Relaxed structures from a DFT study of a 5-layer stack of H-MoTe2 in AbA BcB CaC AbA BcB stacking; sites lettered from the bottom, anions in capitals

They can include metastable forms, forms that only their symmetry keeps from distorting, and reference structures, such as a clean host or a free molecule. Many lattices were held, and may come from another functional.

A free-standing sheet (5 Mo and 10 Te atoms), relaxed in r2SCAN+rVV10:
15
Lattice="3.0624 -1.7681 0 3.0624 1.7681 0 0 0 45" pbc="T T F"
Te 0 0 6.384
Mo 2.042 0 8.181
Te 0 0 9.981
Te 2.042 0 13.547
Mo 4.083 0 15.344
Te 2.042 0 17.144
Te 4.083 0 20.702
Mo 0 0 22.499
Te 4.083 0 24.299
Te 0 0 27.857
Mo 2.042 0 29.654
Te 0 0 31.454
Te 2.042 0 35.019
Mo 4.083 0 36.817
Te 2.042 0 38.616

A free-standing sheet (5 Mo and 10 Te atoms), relaxed in rev-vdW-DF2:
15
Lattice="3.0509 -1.7614 0 3.0509 1.7614 0 0 0 45" pbc="T T F"
Te 0 0 6.535
Mo 2.034 0 8.349
Te 0 0 10.169
Te 2.034 0 13.607
Mo 4.068 0 15.423
Te 2.034 0 17.243
Te 4.068 0 20.683
Mo 0 0 22.498
Te 4.068 0 24.319
Te 0 0 27.758
Mo 2.034 0 29.574
Te 0 0 31.394
Te 2.034 0 34.833
Mo 4.068 0 36.65
Te 2.034 0 38.466

A free-standing sheet (5 Mo and 10 Te atoms), relaxed in optB86b-vdW:
15
Lattice="3.047 -1.7592 0 3.047 1.7592 0 0 0 45" pbc="T T F"
Te 0 0 6.52
Mo 2.031 0 8.335
Te 0 0 10.155
Te 2.031 0 13.6
Mo 4.063 0 15.416
Te 2.031 0 17.237
Te 4.063 0 20.682
Mo 0 0 22.498
Te 4.063 0 24.319
Te 0 0 27.764
Mo 2.031 0 29.581
Te 0 0 31.401
Te 2.031 0 34.847
Mo 4.063 0 36.664
Te 2.031 0 38.481

A free-standing sheet (5 Mo and 10 Te atoms), relaxed in LDA:
15
Lattice="3.0005 -1.7324 0 3.0005 1.7324 0 0 0 45" pbc="T T F"
Te 0 0 6.819
Mo 2 0 8.618
Te 0 0 10.423
Te 2 0 13.753
Mo 4.001 0 15.553
Te 2 0 17.359
Te 4.001 0 20.698
Mo 0 0 22.498
Te 4.001 0 24.304
Te 0 0 27.643
Mo 2 0 29.443
Te 0 0 31.249
Te 2 0 34.579
Mo 4.001 0 36.381
Te 2 0 38.183
